Relaxed structures from a DFT study of Mg in place of Ga at the 180° domain wall on (10-10) in wurtzite GaN

They can include metastable forms and reference structures, such as a clean host or a free molecule. Learned potentials proposed many of the starting structures, and made any amorphous part.

The defect with the wall at one place (Ga215MgN216, charge -1), relaxed in r2SCAN+rVV10:
432
Lattice="15.5233 0 0 0 12.7077 0 0.0003 1.5883 24.8542" pbc="T T T"
N 2.85 2.295 0.968
Ga 4.83 2.295 0.978
N 8.025 2.296 0.968
Ga 10.005 2.295 0.978
N 13.198 2.295 0.968
Ga 15.178 2.295 0.978
N 2.851 5.473 0.967
Ga 4.83 5.473 0.978
N 8.024 5.473 0.967
Ga 10.004 5.473 0.977
N 13.198 5.473 0.967
Ga 15.178 5.473 0.976
N 2.85 8.649 0.967
Ga 4.83 8.649 0.978
N 8.025 8.649 0.967
Ga 10.005 8.65 0.978
N 13.198 8.65 0.968
Ga 15.178 8.65 0.978
N 2.85 11.826 0.968
Ga 4.83 11.826 0.978
N 8.025 11.826 0.968
Ga 10.005 11.826 0.978
N 13.198 11.826 0.968
Ga 15.178 11.826 0.978
Ga 2.223 0.707 1.848
Ga 7.398 0.707 1.848
Ga 12.572 0.707 1.849
Ga 2.223 3.884 1.847
Ga 7.398 3.884 1.847
Ga 12.572 3.884 1.847
Ga 2.223 7.061 1.847
Ga 7.398 7.061 1.847
Ga 12.572 7.061 1.847
Ga 2.223 10.238 1.847
Ga 7.398 10.238 1.848
Ga 12.572 10.238 1.849
N 0.282 0.707 1.862
N 5.457 0.707 1.863
N 10.631 0.707 1.863
N 0.282 3.885 1.86
N 5.457 3.884 1.862
N 10.631 3.884 1.863
N 0.282 7.06 1.86
N 5.457 7.061 1.862
N 10.631 7.061 1.863
N 0.282 10.238 1.861
N 5.457 10.238 1.863
N 10.631 10.238 1.863
N 2.86 0.707 3.689
Ga 4.807 0.707 3.704
N 8.036 0.707 3.691
Ga 9.983 0.707 3.704
N 13.209 0.707 3.692
Ga 15.157 0.707 3.704
N 2.861 3.885 3.689
Ga 4.807 3.884 3.703
N 8.035 3.884 3.69
Ga 9.982 3.884 3.704
N 13.208 3.884 3.69
Ga 15.156 3.885 3.7
N 2.861 7.06 3.689
Ga 4.807 7.061 3.703
N 8.035 7.061 3.69
Ga 9.982 7.061 3.704
N 13.208 7.061 3.69
Ga 15.156 7.06 3.7
N 2.86 10.238 3.689
Ga 4.807 10.238 3.704
N 8.036 10.238 3.691
Ga 9.983 10.238 3.704
N 13.209 10.238 3.692
Ga 15.157 10.238 3.704
N 0.273 2.299 4.601
Ga 2.22 2.296 4.6
N 5.449 2.296 4.607
Ga 7.395 2.296 4.6
N 10.622 2.296 4.609
Ga 12.57 2.296 4.602
N 0.273 5.473 4.607
Ga 2.22 5.473 4.6
N 5.448 5.473 4.609
Ga 7.395 5.473 4.601
N 10.622 5.473 4.61
Ga 12.569 5.473 4.602
N 0.273 8.646 4.601
Ga 2.22 8.649 4.6
N 5.449 8.649 4.607
Ga 7.395 8.649 4.6
N 10.622 8.649 4.609
Ga 12.57 8.649 4.602
N 0.272 11.826 4.605
Ga 2.219 11.826 4.602
N 5.449 11.826 4.608
Ga 7.395 11.826 4.601
N 10.623 11.826 4.609
Ga 12.572 11.826 4.606
N 2.873 2.298 6.433
N 8.044 2.297 6.437
N 13.219 2.296 6.437
N 2.87 5.472 6.436
N 8.045 5.473 6.437
N 13.219 5.472 6.437
N 2.873 8.646 6.433
N 8.044 8.648 6.437
N 13.219 8.649 6.437
N 2.874 11.826 6.433
N 8.044 11.826 6.436
N 13.219 11.826 6.442
Ga 4.811 2.296 6.455
Ga 9.985 2.296 6.457
Ga 15.162 2.297 6.45
Ga 4.809 5.472 6.456
Ga 9.986 5.472 6.458
Ga 15.161 5.472 6.457
Ga 4.811 8.649 6.455
Ga 9.985 8.649 6.457
Ga 15.162 8.647 6.45
Ga 4.811 11.826 6.457
Ga 9.985 11.826 6.456
Ga 15.164 11.826 6.461
N 0.274 0.716 7.311
Ga 2.246 0.708 7.325
N 5.441 0.709 7.329
Ga 7.419 0.708 7.326
N 10.608 0.707 7.331
Ga 12.592 0.708 7.333
N 0.265 3.885 7.33
Ga 2.243 3.883 7.326
N 5.439 3.885 7.332
Ga 7.417 3.884 7.327
N 10.612 3.884 7.334
Ga 12.594 3.883 7.329
N 0.265 7.06 7.33
Ga 2.243 7.061 7.326
N 5.439 7.06 7.332
Ga 7.417 7.061 7.327
N 10.612 7.061 7.334
Ga 12.594 7.061 7.329
N 0.274 10.228 7.311
Ga 2.246 10.237 7.325
N 5.441 10.236 7.329
Ga 7.419 10.237 7.326
N 10.608 10.238 7.331
Ga 12.592 10.237 7.333
Ga 0.323 0.696 9.267
N 2.314 0.707 9.259
Ga 5.504 0.707 9.276
N 7.486 0.709 9.265
Ga 10.673 0.708 9.28
N 12.639 0.714 9.269
Ga 0.33 3.879 9.279
N 2.312 3.884 9.264
Ga 5.501 3.883 9.278
N 7.481 3.885 9.267
Ga 10.682 3.883 9.28
N 12.658 3.885 9.267
Ga 0.33 7.065 9.279
N 2.312 7.061 9.264
Ga 5.501 7.062 9.278
N 7.481 7.059 9.267
Ga 10.681 7.062 9.281
N 12.658 7.06 9.267
Ga 0.324 10.248 9.267
N 2.314 10.237 9.259
Ga 5.504 10.238 9.276
N 7.486 10.236 9.265
Ga 10.673 10.237 9.28
N 12.639 10.231 9.269
Ga 8.108 2.297 10.149
Ga 2.933 5.472 10.148
Ga 8.109 5.472 10.149
Ga 8.108 8.648 10.149
Ga 13.295 11.826 10.137
N 15.194 11.826 10.063
Ga 2.929 2.29 10.15
N 4.877 2.296 10.162
N 10.044 2.298 10.163
Ga 13.286 2.292 10.152
N 15.226 2.296 10.158
N 4.876 5.472 10.162
N 10.05 5.472 10.163
Ga 13.287 5.472 10.15
N 15.228 5.472 10.158
N 4.876 8.649 10.162
N 10.044 8.646 10.163
N 15.226 8.649 10.158
Ga 2.929 8.655 10.15
Ga 13.286 8.652 10.152
Ga 2.935 11.826 10.163
N 4.889 11.826 10.151
Ga 8.105 11.826 10.153
N 10.044 11.826 10.165
Ga 0.344 2.29 12.013
N 2.3 2.298 11.991
Ga 5.526 2.296 12.002
N 7.473 2.297 11.992
Ga 10.699 2.295 12.001
N 12.636 2.301 11.99
Ga 0.355 5.472 11.999
N 2.302 5.472 11.991
Ga 5.524 5.472 12.001
N 7.471 5.472 11.992
Ga 10.703 5.472 12.002
N 12.645 5.472 11.992
N 2.3 8.646 11.991
Ga 5.526 8.649 12.002
N 7.473 8.647 11.992
Ga 10.699 8.65 12.001
N 12.636 8.643 11.99
Ga 0.344 8.655 12.013
Mg 0.333 11.826 11.992
N 2.374 11.826 11.989
Ga 5.509 11.826 12.001
N 7.465 11.826 11.993
Ga 10.713 11.826 12.001
N 12.653 11.826 11.993
Ga 2.931 3.88 12.905
N 4.885 3.886 12.911
Ga 8.107 3.884 12.907
N 10.056 3.885 12.912
Ga 13.287 3.882 12.904
N 15.234 3.899 12.909
N 15.234 7.045 12.909
Ga 2.931 7.064 12.905
N 4.885 7.059 12.911
Ga 8.107 7.061 12.907
N 10.056 7.059 12.912
Ga 13.287 7.063 12.904
N 4.896 10.229 12.916
Ga 8.104 10.24 12.906
N 10.054 10.239 12.91
Ga 13.298 10.229 12.913
Ga 2.931 10.252 12.899
Ga 2.931 13.4 12.899
N 4.896 13.424 12.916
Ga 8.104 13.412 12.906
N 10.054 13.414 12.91
Ga 13.298 13.424 12.913
N 15.205 10.164 12.954
N 15.205 13.488 12.954
Ga 0.344 3.881 14.743
N 2.297 3.884 14.745
Ga 5.52 3.884 14.745
N 7.47 3.885 14.745
Ga 10.7 3.883 14.744
N 12.647 3.883 14.745
Ga 0.344 7.063 14.743
N 2.297 7.06 14.745
Ga 5.52 7.061 14.745
N 7.47 7.06 14.745
Ga 10.7 7.062 14.744
N 12.647 7.061 14.745
Ga 0.34 10.228 14.736
N 2.298 10.235 14.748
Ga 5.522 10.236 14.745
N 7.473 10.237 14.747
Ga 10.695 10.238 14.745
Ga 0.34 13.424 14.736
N 2.298 13.417 14.748
Ga 5.522 13.416 14.745
N 7.473 13.415 14.747
Ga 10.695 13.414 14.745
N 12.635 10.237 14.753
N 12.635 13.415 14.753
Ga 2.932 2.292 15.657
N 4.884 2.297 15.666
Ga 8.109 2.296 15.659
N 10.056 2.297 15.664
Ga 13.288 2.292 15.659
N 15.234 2.306 15.684
Ga 2.932 5.472 15.658
N 4.883 5.472 15.664
Ga 8.11 5.472 15.659
N 10.059 5.472 15.663
Ga 13.287 5.472 15.658
N 15.235 5.472 15.667
N 4.884 8.647 15.666
Ga 8.109 8.649 15.659
N 10.056 8.647 15.664
N 15.234 8.639 15.684
Ga 2.932 8.652 15.658
Ga 13.288 8.652 15.659
Ga 2.928 11.826 15.654
N 4.884 11.826 15.663
Ga 8.108 11.826 15.66
N 10.054 11.826 15.665
Ga 13.286 11.826 15.656
N 15.233 11.826 15.666
Ga 0.349 2.298 17.502
N 2.3 2.297 17.501
Ga 5.521 2.296 17.495
N 7.472 2.296 17.498
Ga 10.698 2.295 17.494
N 12.646 2.296 17.5
Ga 0.348 5.472 17.497
N 2.299 5.472 17.498
Ga 5.522 5.472 17.495
N 7.472 5.472 17.497
Ga 10.699 5.472 17.494
N 12.647 5.472 17.497
Ga 0.349 8.646 17.502
N 2.3 8.648 17.501
Ga 5.521 8.649 17.495
N 7.472 8.649 17.498
Ga 10.698 8.649 17.494
N 12.646 8.648 17.5
Ga 0.347 11.826 17.49
N 2.298 11.826 17.499
Ga 5.52 11.826 17.493
N 7.47 11.826 17.498
Ga 10.699 11.826 17.493
N 12.646 11.826 17.499
Ga 2.937 3.884 18.411
N 4.887 3.885 18.416
Ga 8.111 3.884 18.41
N 10.06 3.884 18.414
Ga 13.287 3.884 18.41
N 15.235 3.887 18.423
Ga 2.937 7.06 18.411
N 4.887 7.06 18.416
Ga 8.111 7.061 18.41
N 10.06 7.06 18.414
Ga 13.287 7.061 18.41
N 15.235 7.058 18.423
Ga 2.935 10.238 18.409
N 4.886 10.238 18.415
Ga 8.111 10.238 18.409
N 10.059 10.238 18.414
Ga 13.287 10.238 18.409
N 15.235 10.238 18.419
Ga 2.935 13.414 18.409
N 4.886 13.415 18.416
Ga 8.111 13.414 18.409
N 10.059 13.415 18.414
Ga 13.287 13.415 18.409
N 15.235 13.414 18.419
Ga 5.523 3.884 20.249
N 7.473 3.884 20.248
Ga 10.698 3.884 20.248
N 12.647 3.884 20.249
Ga 5.523 7.061 20.249
N 7.473 7.061 20.248
Ga 10.698 7.061 20.248
N 12.647 7.06 20.249
Ga 0.348 10.238 20.249
N 2.299 10.238 20.249
Ga 5.522 10.238 20.248
N 7.473 10.238 20.248
Ga 10.698 10.238 20.247
N 12.647 10.238 20.249
Ga 0.348 13.414 20.249
N 2.299 13.415 20.25
Ga 5.522 13.414 20.248
N 7.473 13.415 20.248
Ga 10.698 13.415 20.247
N 12.648 13.415 20.249
Ga 0.349 3.885 20.253
N 2.3 3.884 20.25
Ga 0.349 7.059 20.253
N 2.3 7.06 20.25
Ga 2.942 2.295 21.156
N 4.888 2.295 21.166
Ga 8.116 2.295 21.155
N 10.062 2.295 21.166
Ga 13.291 2.295 21.155
N 15.237 2.295 21.168
Ga 2.942 5.472 21.157
N 4.888 5.472 21.167
Ga 8.116 5.472 21.155
N 10.062 5.472 21.166
Ga 13.291 5.472 21.157
N 15.236 5.472 21.171
Ga 2.942 8.649 21.156
N 4.888 8.649 21.166
Ga 8.116 8.649 21.155
N 10.062 8.649 21.165
Ga 13.291 8.649 21.155
N 15.237 8.649 21.168
Ga 2.941 11.826 21.156
N 4.888 11.826 21.166
Ga 8.116 11.826 21.155
N 10.062 11.826 21.165
Ga 13.29 11.826 21.155
N 15.236 11.826 21.168
Ga 0.349 2.295 23.009
N 2.291 2.295 22.995
Ga 5.524 2.295 23.008
N 7.465 2.295 22.994
Ga 10.698 2.295 23.008
N 12.639 2.295 22.994
Ga 0.349 5.472 23.011
N 2.291 5.472 22.995
Ga 5.524 5.472 23.009
N 7.465 5.472 22.994
Ga 10.698 5.472 23.008
N 12.639 5.472 22.995
Ga 0.349 8.65 23.009
N 2.291 8.649 22.994
Ga 5.524 8.649 23.008
N 7.465 8.649 22.994
Ga 10.698 8.649 23.008
N 12.639 8.649 22.994
Ga 0.349 11.826 23.009
N 2.291 11.826 22.994
Ga 5.524 11.826 23.008
N 7.465 11.826 22.994
Ga 10.698 11.826 23.008
N 12.639 11.826 22.994
Ga 2.918 3.884 23.88
N 4.898 3.884 23.889
Ga 8.093 3.884 23.88
N 10.072 3.884 23.889
Ga 13.267 3.884 23.88
N 15.246 3.883 23.89
Ga 2.918 7.061 23.879
N 4.898 7.061 23.889
Ga 8.093 7.061 23.879
N 10.072 7.061 23.889
Ga 13.266 7.061 23.879
N 15.246 7.061 23.889
Ga 2.918 10.238 23.88
N 4.898 10.238 23.889
Ga 8.093 10.238 23.879
N 10.072 10.238 23.889
Ga 13.267 10.238 23.88
N 15.246 10.238 23.889
Ga 2.918 13.414 23.88
N 4.898 13.415 23.889
Ga 8.093 13.415 23.879
N 10.072 13.415 23.889
Ga 13.267 13.415 23.88
N 15.246 13.415 23.89

The defect with the wall at one place (Ga215MgN216, charge -1), relaxed in r2SCAN+rVV10:
432
Lattice="15.5233 0 0 0 12.7077 0 0.0003 1.5883 24.8542" pbc="T T T"
N 2.849 2.295 0.968
Ga 4.828 2.295 0.979
N 8.023 2.295 0.968
Ga 10.002 2.295 0.978
N 13.197 2.296 0.967
Ga 15.177 2.295 0.977
N 2.85 5.473 0.967
Ga 4.829 5.473 0.978
N 8.023 5.472 0.968
Ga 10.002 5.473 0.978
N 13.197 5.473 0.966
Ga 15.177 5.473 0.974
N 2.849 8.649 0.967
Ga 4.828 8.649 0.978
N 8.023 8.65 0.968
Ga 10.002 8.65 0.978
N 13.197 8.649 0.966
Ga 15.177 8.649 0.976
N 2.849 11.826 0.967
Ga 4.828 11.826 0.979
N 8.023 11.826 0.968
Ga 10.003 11.826 0.978
N 13.197 11.826 0.967
Ga 15.177 11.826 0.977
Ga 2.222 0.707 1.849
Ga 7.396 0.707 1.85
Ga 12.571 0.707 1.848
Ga 2.222 3.884 1.847
Ga 7.396 3.884 1.849
Ga 12.57 3.884 1.847
Ga 2.222 7.061 1.847
Ga 7.396 7.061 1.849
Ga 12.57 7.061 1.847
Ga 2.222 10.238 1.849
Ga 7.396 10.238 1.85
Ga 12.571 10.238 1.848
N 0.281 0.707 1.86
N 5.456 0.707 1.864
N 10.63 0.707 1.863
N 0.281 3.885 1.858
N 5.456 3.884 1.863
N 10.629 3.884 1.863
N 0.281 7.06 1.858
N 5.456 7.061 1.863
N 10.629 7.061 1.863
N 0.281 10.238 1.859
N 5.456 10.238 1.864
N 10.63 10.238 1.863
N 2.858 0.707 3.69
Ga 4.804 0.707 3.704
N 8.033 0.707 3.692
Ga 9.979 0.707 3.703
N 13.207 0.707 3.69
Ga 15.154 0.708 3.699
N 2.859 3.885 3.689
Ga 4.804 3.884 3.703
N 8.032 3.884 3.692
Ga 9.978 3.884 3.702
N 13.206 3.885 3.688
Ga 15.152 3.886 3.696
N 2.859 7.06 3.689
Ga 4.804 7.061 3.703
N 8.032 7.061 3.692
Ga 9.978 7.061 3.702
N 13.206 7.06 3.688
Ga 15.152 7.059 3.696
N 2.858 10.238 3.689
Ga 4.804 10.238 3.703
N 8.033 10.238 3.692
Ga 9.979 10.238 3.703
N 13.207 10.237 3.689
Ga 15.154 10.237 3.699
N 0.272 2.3 4.597
Ga 2.221 2.296 4.606
N 5.447 2.296 4.609
Ga 7.396 2.295 4.609
N 10.62 2.296 4.609
Ga 12.57 2.296 4.606
N 0.271 5.473 4.605
Ga 2.221 5.472 4.606
N 5.446 5.472 4.61
Ga 7.396 5.473 4.608
N 10.62 5.472 4.609
Ga 12.57 5.473 4.606
N 0.272 8.645 4.597
Ga 2.221 8.649 4.606
N 5.447 8.649 4.609
Ga 7.396 8.65 4.609
N 10.619 8.649 4.609
Ga 12.57 8.649 4.606
N 0.272 11.826 4.601
Ga 2.221 11.826 4.608
N 5.446 11.826 4.61
Ga 7.396 11.826 4.609
N 10.621 11.826 4.609
Ga 12.572 11.826 4.608
N 2.861 2.297 6.438
N 8.034 2.295 6.443
N 13.206 2.298 6.438
Ga 15.157 2.301 6.438
N 2.859 5.472 6.44
N 8.034 5.472 6.443
Ga 9.984 5.472 6.45
N 13.207 5.472 6.44
Ga 15.158 5.472 6.447
N 2.861 8.648 6.438
N 8.034 8.65 6.443
N 13.206 8.647 6.438
Ga 15.157 8.643 6.438
N 2.859 11.826 6.44
N 8.035 11.826 6.443
Ga 9.985 11.826 6.45
N 13.209 11.826 6.44
Ga 15.162 11.826 6.446
Ga 4.808 2.294 6.451
Ga 9.984 2.295 6.451
Ga 4.808 5.472 6.451
Ga 4.808 8.65 6.451
Ga 9.984 8.65 6.451
Ga 4.807 11.826 6.452
N 0.271 0.72 7.33
N 0.271 10.224 7.33
Ga 2.214 0.708 7.355
N 5.447 0.707 7.362
Ga 7.392 0.706 7.358
N 10.621 0.707 7.36
Ga 12.569 0.707 7.355
N 0.271 3.886 7.355
Ga 2.217 3.883 7.353
N 5.446 3.884 7.361
Ga 7.391 3.884 7.355
N 10.62 3.884 7.36
Ga 12.567 3.884 7.355
N 0.271 7.059 7.355
Ga 2.217 7.062 7.353
N 5.446 7.061 7.361
Ga 7.391 7.061 7.355
N 10.62 7.06 7.36
Ga 12.567 7.061 7.355
Ga 2.214 10.237 7.355
N 5.447 10.238 7.362
Ga 7.392 10.239 7.358
N 10.621 10.238 7.36
Ga 12.569 10.238 7.355
N 2.869 0.71 9.182
Ga 4.801 0.705 9.21
N 8.047 0.705 9.191
Ga 9.99 0.704 9.21
N 13.218 0.711 9.185
Ga 15.169 0.699 9.189
N 2.869 3.883 9.187
Ga 4.807 3.881 9.209
N 8.043 3.884 9.189
Ga 9.985 3.883 9.208
N 13.217 3.885 9.188
Ga 15.161 3.881 9.207
N 2.869 7.061 9.187
Ga 4.808 7.063 9.209
N 8.043 7.061 9.189
Ga 9.985 7.062 9.208
N 13.217 7.06 9.188
Ga 15.161 7.064 9.207
N 2.869 10.234 9.182
Ga 4.801 10.24 9.21
N 8.047 10.24 9.191
Ga 9.99 10.241 9.21
N 13.218 10.233 9.185
Ga 15.169 10.246 9.189
N 0.273 11.826 9.992
N 0.26 2.296 10.082
Ga 2.236 2.291 10.077
N 5.44 2.295 10.086
Ga 7.418 2.293 10.078
N 10.609 2.296 10.084
Ga 12.594 2.294 10.08
N 0.264 5.472 10.08
Ga 2.242 5.472 10.074
N 5.437 5.472 10.085
Ga 7.415 5.472 10.077
N 10.61 5.472 10.086
Ga 12.592 5.472 10.079
N 0.26 8.648 10.082
N 5.44 8.65 10.085
N 10.609 8.649 10.085
Ga 2.236 8.654 10.077
Ga 7.418 8.651 10.078
Ga 12.594 8.651 10.08
Ga 2.214 11.826 10.086
N 5.442 11.826 10.081
Ga 7.413 11.826 10.082
N 10.622 11.826 10.088
Ga 12.612 11.826 10.085
Ga 0.326 2.293 12.038
N 2.314 2.3 12.015
Ga 5.505 2.295 12.031
N 7.487 2.296 12.019
Ga 10.677 2.295 12.03
N 12.645 2.301 12.02
Ga 0.335 5.472 12.026
N 2.316 5.472 12.015
Ga 5.502 5.472 12.029
N 7.483 5.472 12.019
Ga 10.68 5.472 12.03
N 12.655 5.472 12.02
N 2.314 8.644 12.015
Ga 5.505 8.65 12.031
N 7.487 8.648 12.019
N 12.645 8.644 12.02
Ga 0.326 8.652 12.038
Ga 10.677 8.65 12.03
Mg 0.299 11.826 12.019
N 2.394 11.826 11.99
Ga 5.475 11.826 12.027
N 7.472 11.826 12.022
Ga 10.695 11.826 12.034
N 12.671 11.826 12.028
Ga 2.935 3.881 12.896
N 4.879 3.886 12.916
Ga 8.11 3.884 12.899
N 10.049 3.885 12.917
Ga 13.291 3.883 12.897
N 15.228 3.9 12.914
N 15.228 7.045 12.914
Ga 2.935 7.064 12.896
N 4.879 7.059 12.916
Ga 8.11 7.061 12.9
N 10.049 7.06 12.917
Ga 13.291 7.062 12.897
N 4.885 10.228 12.923
Ga 8.106 10.242 12.898
N 10.048 10.24 12.916
Ga 13.305 10.225 12.91
Ga 2.93 10.251 12.883
Ga 2.93 13.402 12.883
N 4.885 13.424 12.923
Ga 8.106 13.411 12.898
N 10.048 13.413 12.916
Ga 13.305 13.428 12.91
N 15.204 10.162 12.963
N 15.204 13.491 12.963
Ga 0.35 3.882 14.749
N 2.3 3.884 14.744
N 7.473 3.885 14.745
N 12.65 3.883 14.745
Ga 0.35 7.063 14.749
N 2.3 7.06 14.744
N 7.473 7.06 14.745
N 12.65 7.061 14.745
Ga 0.347 10.227 14.743
N 2.302 10.236 14.744
N 7.475 10.237 14.747
Ga 0.347 13.425 14.743
N 2.302 13.416 14.744
N 7.475 13.416 14.747
Ga 5.526 3.884 14.752
Ga 10.706 3.883 14.751
Ga 5.526 7.061 14.752
Ga 10.706 7.062 14.751
Ga 5.526 10.237 14.751
Ga 10.701 10.238 14.753
N 12.638 10.237 14.755
Ga 5.526 13.416 14.751
Ga 10.701 13.414 14.753
N 12.638 13.416 14.755
Ga 2.93 11.826 15.65
Ga 2.933 2.292 15.654
N 4.886 2.298 15.666
Ga 8.109 2.296 15.658
N 10.058 2.298 15.664
Ga 13.29 2.293 15.659
N 15.236 2.306 15.685
Ga 2.932 5.472 15.655
N 4.885 5.472 15.664
Ga 8.111 5.472 15.657
N 10.061 5.472 15.663
Ga 13.288 5.472 15.656
N 15.237 5.472 15.667
N 4.886 8.647 15.666
Ga 8.109 8.649 15.658
N 10.058 8.647 15.664
N 15.236 8.638 15.685
Ga 2.933 8.653 15.654
Ga 13.29 8.652 15.659
N 4.886 11.826 15.664
Ga 8.108 11.826 15.659
N 10.055 11.826 15.666
Ga 13.288 11.826 15.655
N 15.235 11.826 15.667
Ga 0.352 2.299 17.503
N 2.302 2.297 17.499
Ga 5.523 2.296 17.497
N 7.473 2.296 17.498
Ga 10.7 2.296 17.496
N 12.648 2.297 17.5
Ga 0.35 5.472 17.497
N 2.3 5.472 17.498
Ga 5.524 5.472 17.496
N 7.474 5.472 17.497
Ga 10.701 5.472 17.496
N 12.649 5.472 17.497
Ga 0.352 8.646 17.503
N 2.302 8.648 17.499
Ga 5.523 8.649 17.497
N 7.473 8.649 17.498
Ga 10.7 8.649 17.496
N 12.648 8.648 17.5
Ga 0.35 11.826 17.491
N 2.3 11.826 17.497
Ga 5.522 11.826 17.495
N 7.472 11.826 17.499
Ga 10.701 11.826 17.495
N 12.648 11.826 17.5
Ga 2.938 3.884 18.41
N 4.888 3.885 18.417
Ga 8.112 3.884 18.41
N 10.061 3.884 18.415
Ga 13.288 3.884 18.41
N 15.237 3.887 18.423
Ga 2.938 7.061 18.41
N 4.888 7.06 18.416
Ga 8.112 7.061 18.41
N 10.061 7.06 18.415
Ga 13.288 7.061 18.41
N 15.237 7.057 18.423
Ga 2.937 10.238 18.408
N 4.887 10.238 18.416
Ga 8.112 10.238 18.409
N 10.06 10.238 18.415
Ga 13.288 10.238 18.409
N 15.237 10.238 18.419
Ga 2.937 13.414 18.408
N 4.887 13.415 18.416
Ga 8.112 13.415 18.409
N 10.06 13.415 18.415
Ga 13.288 13.415 18.409
N 15.237 13.415 18.419
N 2.3 3.884 20.25
Ga 5.524 3.884 20.25
N 7.474 3.884 20.248
Ga 10.698 3.884 20.249
N 12.648 3.884 20.249
N 2.3 7.06 20.25
Ga 5.524 7.061 20.25
N 7.474 7.061 20.248
Ga 10.698 7.061 20.249
N 12.648 7.06 20.249
Ga 0.349 10.239 20.249
N 2.3 10.238 20.249
Ga 5.523 10.238 20.249
N 7.474 10.238 20.248
Ga 10.698 10.238 20.248
N 12.648 10.238 20.249
Ga 0.349 13.414 20.25
N 2.3 13.415 20.249
Ga 5.523 13.415 20.249
N 7.474 13.415 20.248
Ga 10.698 13.415 20.248
N 12.648 13.415 20.249
Ga 0.35 3.885 20.253
Ga 0.35 7.059 20.253
Ga 2.942 2.295 21.156
N 4.888 2.295 21.167
Ga 8.116 2.295 21.155
N 10.062 2.295 21.166
Ga 13.291 2.295 21.155
N 15.237 2.295 21.168
Ga 2.942 5.472 21.157
N 4.889 5.472 21.167
Ga 8.116 5.472 21.156
N 10.062 5.472 21.166
Ga 13.291 5.472 21.156
N 15.237 5.472 21.171
Ga 2.942 8.65 21.155
N 4.888 8.649 21.166
Ga 8.116 8.649 21.155
N 10.062 8.649 21.166
Ga 13.291 8.649 21.155
N 15.237 8.65 21.167
Ga 2.942 11.826 21.155
N 4.888 11.826 21.167
Ga 8.116 11.826 21.155
N 10.062 11.826 21.166
Ga 13.291 11.826 21.155
N 15.237 11.826 21.168
Ga 0.349 2.295 23.009
N 2.291 2.295 22.994
Ga 5.524 2.295 23.009
N 7.465 2.295 22.994
Ga 10.698 2.295 23.008
N 12.639 2.295 22.994
Ga 0.35 5.472 23.01
N 2.291 5.472 22.995
Ga 5.524 5.472 23.009
N 7.465 5.472 22.994
Ga 10.698 5.472 23.009
N 12.638 5.472 22.994
Ga 0.349 8.65 23.008
N 2.291 8.649 22.994
Ga 5.524 8.649 23.009
N 7.465 8.649 22.994
Ga 10.698 8.649 23.008
N 12.638 8.649 22.993
Ga 0.349 11.826 23.009
N 2.291 11.826 22.994
Ga 5.524 11.826 23.009
N 7.465 11.826 22.994
Ga 10.698 11.826 23.008
N 12.638 11.826 22.994
Ga 2.918 3.884 23.88
N 4.898 3.884 23.89
Ga 8.091 3.884 23.88
N 10.071 3.884 23.889
Ga 13.266 3.884 23.879
N 15.245 3.883 23.889
Ga 2.918 7.061 23.88
N 4.898 7.061 23.89
Ga 8.091 7.061 23.88
N 10.071 7.061 23.889
Ga 13.265 7.061 23.878
N 15.245 7.061 23.887
Ga 2.918 10.238 23.88
N 4.898 10.238 23.89
Ga 8.091 10.238 23.88
N 10.071 10.238 23.889
Ga 13.266 10.238 23.879
N 15.245 10.238 23.888
Ga 2.918 13.415 23.88
N 4.897 13.415 23.89
Ga 8.092 13.415 23.88
N 10.071 13.415 23.889
Ga 13.266 13.415 23.879
N 15.245 13.415 23.889
